Relaxed structures from a DFT study of these cases:
- HfCl4 adsorbed on a full inhibitor layer of 3-hexyne (bound by hexyne → C6H9* + H*; 2.6 per nm²) on bare C54-TiSi2(001)
- the reaction HfCl4 → HfCl3* + Cl* at a full inhibitor layer of 3-hexyne (bound by hexyne → C6H9* + H*; 2.6 per nm²) on bare C54-TiSi2(001)
- HfCl4 adsorbed on a full inhibitor layer of 3-hexyne (bound by hexyne → C6H9* + H*; 2.6 per nm²), less one molecule per cell, on bare C54-TiSi2(001)
- the reaction HfCl4 → HfCl3* + Cl* at a full inhibitor layer of 3-hexyne (bound by hexyne → C6H9* + H*; 2.6 per nm²), less one molecule per cell, on bare C54-TiSi2(001)

They can include metastable forms and reference structures, such as a clean host or a free molecule. Learned potentials proposed many of the starting structures, and made any amorphous part.

A slab (C18Cl4H30HfSi64Ti32), relaxed in r2SCAN+rVV10 with the first 48 atoms held:
149
Lattice="12.5473 0 0 -1.763 12.492 0 0 0 25" pbc="T T F"
Si 4.962 0.254 6
Ti 2.242 0.781 6
Si 12.07 1.307 6
Si 9.447 1.816 6
Ti 6.727 2.342 6
Si 4.008 2.869 6
Si 1.384 3.377 6
Ti 11.212 3.904 6
Si 8.493 4.43 6
Si 5.869 4.939 6
Ti 3.15 5.465 6
Si 0.43 5.992 6
Si 10.354 6.5 6
Ti 7.634 7.027 6
Si 4.915 7.553 6
Si 2.292 8.062 6
Ti -0.428 8.588 6
Si 9.4 9.115 6
Si 6.776 9.623 6
Ti 4.057 10.15 6
Si 1.338 10.676 6
Si -1.286 11.184 6
Ti 8.542 11.711 6
Si 5.822 12.238 6
Ti 0 0 8.127
Si 9.828 0.527 8.127
Si 7.204 1.035 8.127
Ti 4.485 1.562 8.127
Si 1.765 2.088 8.127
Si 11.689 2.596 8.127
Ti 8.97 3.123 8.127
Si 6.25 3.65 8.127
Si 3.627 4.158 8.127
Ti 0.907 4.684 8.127
Si 10.735 5.211 8.127
Si 8.112 5.719 8.127
Ti 5.392 6.246 8.127
Si 2.673 6.773 8.127
Si 0.049 7.281 8.127
Ti 9.877 7.808 8.127
Si 7.158 8.334 8.127
Si 4.534 8.842 8.127
Ti 1.815 9.369 8.127
Si -0.905 9.896 8.127
Si 9.019 10.404 8.127
Ti 6.299 10.931 8.127
Si 3.58 11.457 8.127
Si 0.956 11.965 8.127
Si 3.564 0.488 10.188
Si 0.894 1.061 10.249
Ti 10.755 1.565 10.239
Si 1.799 5.734 10.23
Ti 3.595 7.808 10.23
Ti 0.027 10.94 10.231
Ti 6.272 0.011 10.294
Si 8.023 2.101 10.341
Si 5.423 2.574 10.313
Ti 2.684 3.125 10.291
Si 0.008 3.634 10.279
Si 9.955 4.149 10.265
Ti 7.202 4.659 10.329
Si 4.425 5.21 10.252
Ti -0.85 6.247 10.252
Si 8.967 6.765 10.296
Si 6.357 7.224 10.301
Si 0.898 8.356 10.286
Si 10.819 8.898 10.259
Ti 8.083 9.35 10.327
Si 5.37 9.911 10.326
Si 2.744 10.364 10.307
Si 9.823 11.492 10.323
Si 7.228 11.961 10.343
Si 3.025 1.548 12.225
Si -0.302 4.847 12.341
Si 3.967 6.433 12.295
Si 11.313 7.716 12.322
Si -0.57 12.312 12.27
Si 5.44 1.175 12.399
Si 10.444 2.949 12.361
Si 2.22 4.571 12.38
Ti 9.655 5.555 12.412
Si 6.297 5.83 12.389
Ti 1.388 7.051 12.39
Si 8.896 8.073 12.405
Ti 5.876 8.498 12.438
Si 0.314 9.636 12.401
Ti 2.098 11.638 12.396
Si 11.193 0.4 12.466
Si 8.048 3.522 12.453
Ti 4.664 3.794 12.468
Si 3.347 9.025 12.451
Ti 10.329 10.229 12.494
Si 7.659 10.611 12.495
Si 4.752 11.202 12.453
Ti 8.475 0.793 12.581
Ti 0.501 2.335 12.559
H 6.743 9.74 13.522
H 3.175 4.088 13.616
H 5.561 11.939 13.595
C 2.006 8.682 13.748
C 5.949 2.273 13.827
C 7.391 2.482 13.809
C 8.414 6.867 13.752
C 6.973 6.771 13.869
C 1.425 10.017 13.868
H 10.283 5.873 14.32
H 1.726 6.606 14.392
H 8.757 0.947 14.557
H 4.024 2.326 14.714
C 5.006 2.798 14.699
C 1.716 11.056 14.724
H 1.039 11.914 14.748
Cl 1.103 2.527 14.759
C 9.398 6.42 14.804
H 5.079 6.887 14.757
C 1.929 7.638 14.832
Hf 8.646 11.788 14.765
C 8.279 1.999 14.888
C 6.125 7.172 14.867
H 9.194 2.588 14.973
Cl 10.406 10.129 14.997
H 9.94 7.257 15.262
H 2.906 7.467 15.301
H 8.26 4.682 15.39
H -0.123 8.028 15.395
H 3.475 10.19 15.6
H 6.169 4.33 15.682
C 5.244 3.768 15.816
C 2.747 10.979 15.808
H 4.415 4.479 15.872
C 8.869 5.456 15.859
C 0.846 7.886 15.876
H 3.291 11.923 15.894
Cl 6.823 11.008 16.057
H 6.792 1.094 16.186
C 6.487 7.761 16.184
H 7.497 8.17 16.195
Cl 11.216 0.919 16.263
C 7.686 1.714 16.254
H 9.698 4.969 16.376
H 5.796 8.558 16.459
H 1.064 8.782 16.456
H 8.263 5.97 16.601
H 0.772 7.038 16.559
H 7.421 2.661 16.724
H 5.284 3.256 16.783
H 2.296 10.779 16.787
H 8.413 1.211 16.888
H 6.409 6.997 16.967
